Relaxed structures: RaGaAs

Films of RaGaAs with (11-20) faces were cut to different thicknesses. Each has the bulk's composition, and bare surfaces. Indices refer to the conventional cell of the ordered crystal (P3m1). The in-plane lattice was held at the bulk's, and all atoms relaxed.

RaGaAs (P3m1), relaxed in PBEsol:
{"group": "P3m1", "cell": {"a": 4.364, "c": 5.339}, "sites": [["As", "1c", "2/3", "1/3", 0.4239], ["Ga", "1a", 0, 0, 0.5956], ["Ra", "1b", "1/3", "2/3", 0.0027]]}

RaGaAs (P3m1), relaxed in r2SCAN:
{"group": "P3m1", "cell": {"a": 4.403, "c": 5.462}, "sites": [["As", "1c", "2/3", "1/3", 0.422], ["Ga", "1a", 0, 0, 0.5956], ["Ra", "1b", "1/3", "2/3", 0.0046]]}

The (11-20) surface of RaGaAs (P3m1), 6.5 Å film, relaxed in HSE06:
9
Lattice="5.4809 0 0 0 7.6029 0 0 0 17.3639" pbc="T T F"
Ra 0.074 3.554 6.335
As 2.911 1.313 6.555
Ga 2.309 6.462 6.583
Ra 5.228 0.125 8.682
Ga 2.322 2.583 8.682
As 3.422 5.045 8.682
As 2.911 1.313 10.808
Ga 2.309 6.462 10.78
Ra 0.074 3.554 11.029

The (11-20) surface of RaGaAs (P3m1), 6.5 Å film, relaxed in PBEsol:
9
Lattice="5.3386 0 0 0 7.5586 0 0 0 17.3639" pbc="T T F"
Ra 0.075 3.544 6.357
As 2.814 1.306 6.571
Ga 2.232 6.403 6.621
Ra 5.121 0.134 8.682
Ga 2.298 2.583 8.682
As 3.339 5.011 8.682
Ga 2.232 6.403 10.742
As 2.814 1.306 10.792
Ra 0.075 3.544 11.007

The (11-20) surface of RaGaAs (P3m1), 6.5 Å film, relaxed in r2SCAN:
9
Lattice="5.4617 0 0 0 7.6269 0 0 0 17.3639" pbc="T T F"
Ra 0.071 3.581 6.327
As 2.889 1.307 6.566
Ga 2.31 6.483 6.58
Ra 5.235 0.115 8.682
Ga 2.315 2.591 8.682
As 3.393 5.059 8.682
As 2.889 1.307 10.798
Ga 2.31 6.483 10.784
Ra 0.071 3.581 11.037

The (11-20) surface of RaGaAs (P3m1), 8.7 Å film, relaxed in HSE06:
12
Lattice="5.4809 0 0 0 7.6029 0 0 0 19.5458" pbc="T T F"
Ra 0.079 3.52 6.363
Ga 2.366 6.475 6.367
As 2.894 1.322 6.623
Ra 5.346 0.067 8.614
As 3.237 5.074 8.593
Ga 2.277 2.55 8.808
Ga 2.277 6.351 10.738
Ra 5.346 3.868 10.932
As 3.237 1.273 10.953
As 2.894 5.123 12.923
Ga 2.366 2.673 13.179
Ra 0.079 7.322 13.182

The (11-20) surface of RaGaAs (P3m1), 8.7 Å film, relaxed in PBEsol:
12
Lattice="5.3386 0 0 0 7.5586 0 0 0 19.5458" pbc="T T F"
Ra 0.054 3.529 6.396
Ga 2.335 6.416 6.374
As 2.808 1.314 6.637
Ra 5.24 0.058 8.618
As 3.121 5.044 8.616
Ga 2.221 2.535 8.8
Ga 2.221 6.315 10.746
As 3.121 1.265 10.93
Ra 5.24 3.837 10.927
As 2.808 5.093 12.908
Ra 0.054 7.309 13.149
Ga 2.335 2.637 13.172

The (11-20) surface of RaGaAs (P3m1), 8.7 Å film, relaxed in r2SCAN:
12
Lattice="5.4617 0 0 0 7.6269 0 0 0 19.5458" pbc="T T F"
Ga 2.401 6.497 6.35
Ra 0.062 3.562 6.352
As 2.876 1.318 6.62
Ra 5.348 0.05 8.609
As 3.192 5.09 8.603
Ga 2.264 2.551 8.788
Ga 2.264 6.364 10.758
As 3.192 1.277 10.942
Ra 5.348 3.863 10.937
As 2.876 5.131 12.926
Ga 2.401 2.684 13.196
Ra 0.062 7.376 13.194

The (11-20) surface of RaGaAs (P3m1), 10.9 Å film, relaxed in HSE06:
15
Lattice="5.4809 0 0 0 7.6029 0 0 0 21.7277" pbc="T T F"
Ra 0.058 3.524 6.336
Ga 2.413 6.441 6.36
As 2.922 1.312 6.609
Ra 5.383 0.018 8.599
As 3.132 5.1 8.622
Ga 2.254 2.536 8.745
As 3.234 1.294 10.864
Ra 5.411 3.889 10.864
Ga 2.267 6.372 10.864
Ga 2.254 2.536 12.983
Ra 5.383 0.018 13.129
As 3.132 5.1 13.106
As 2.922 1.312 15.119
Ra 0.058 3.524 15.392
Ga 2.413 6.441 15.368

The (11-20) surface of RaGaAs (P3m1), 10.9 Å film, relaxed in PBEsol:
15
Lattice="5.3386 0 0 0 7.5586 0 0 0 21.7277" pbc="T T F"
Ra 0.031 3.543 6.391
Ga 2.388 6.38 6.375
As 2.833 1.305 6.648
Ra 5.282 0.004 8.605
As 3.001 5.068 8.648
Ga 2.203 2.522 8.764
As 3.152 1.284 10.864
Ra 5.287 3.871 10.864
Ga 2.2 6.331 10.864
Ga 2.203 2.522 12.964
Ra 5.282 0.004 13.123
As 3.001 5.068 13.08
As 2.833 1.305 15.08
Ra 0.031 3.543 15.337
Ga 2.388 6.38 15.353

The (11-20) surface of RaGaAs (P3m1), 10.9 Å film, relaxed in r2SCAN:
15
Lattice="5.4617 0 0 0 7.6269 0 0 0 21.7277" pbc="T T F"
Ra 0.039 3.568 6.325
Ga 2.466 6.454 6.345
As 2.901 1.308 6.616
Ra 5.39 0.004 8.588
As 3.079 5.119 8.627
Ga 2.238 2.538 8.738
As 3.213 1.299 10.864
Ra 5.399 3.899 10.864
Ga 2.25 6.392 10.864
Ga 2.238 2.538 12.99
Ra 5.39 0.004 13.139
As 3.079 5.119 13.101
As 2.901 1.308 15.112
Ra 0.039 3.568 15.403
Ga 2.466 6.454 15.383

The (11-20) surface of RaGaAs (P3m1), 13.1 Å film, relaxed in HSE06:
18
Lattice="5.4809 0 0 0 7.6029 0 0 0 23.9097" pbc="T T F"
Ra 0.052 3.514 6.32
Ga 2.413 6.431 6.36
As 2.914 1.297 6.594
Ra 5.364 0.026 8.594
As 3.163 5.087 8.634
Ga 2.247 2.534 8.728
Ra 5.445 3.847 10.848
Ga 2.25 6.37 10.815
As 3.192 1.305 10.87
As 3.192 5.106 13.039
Ra 5.445 0.046 13.062
Ga 2.25 2.569 13.095
Ga 2.247 6.335 15.181
As 3.163 1.286 15.276
Ra 5.364 3.828 15.316
As 2.914 5.099 17.315
Ga 2.413 2.629 17.55
Ra 0.052 7.316 17.589

The (11-20) surface of RaGaAs (P3m1), 13.1 Å film, relaxed in PBEsol:
18
Lattice="5.3386 0 0 0 7.5586 0 0 0 23.9097" pbc="T T F"
Ra 0.019 3.535 6.378
Ga 2.399 6.363 6.387
As 2.833 1.287 6.638
Ra 5.269 0.013 8.611
Ga 2.188 2.521 8.745
As 3.025 5.061 8.678
Ga 2.186 6.33 10.843
As 3.096 1.298 10.875
Ra 5.322 3.826 10.854
As 3.096 5.077 13.035
Ra 5.322 0.047 13.055
Ga 2.186 2.551 13.066
As 3.025 1.281 15.232
Ga 2.188 6.3 15.165
Ra 5.269 3.792 15.299
As 2.833 5.066 17.272
Ga 2.399 2.584 17.523
Ra 0.019 7.314 17.532

The (11-20) surface of RaGaAs (P3m1), 13.1 Å film, relaxed in r2SCAN:
18
Lattice="5.4617 0 0 0 7.6269 0 0 0 23.9097" pbc="T T F"
Ra 0.028 3.559 6.306
Ga 2.473 6.44 6.346
As 2.898 1.291 6.6
Ra 5.378 0.012 8.582
As 3.104 5.11 8.643
Ga 2.228 2.537 8.714
Ra 5.432 3.861 10.846
Ga 2.235 6.388 10.831
As 3.167 1.31 10.865
As 3.167 5.123 13.045
Ra 5.432 0.047 13.064
Ga 2.235 2.575 13.079
Ga 2.228 6.351 15.196
As 3.104 1.296 15.267
Ra 5.378 3.825 15.327
As 2.898 5.105 17.31
Ga 2.473 2.627 17.564
Ra 0.028 7.372 17.604
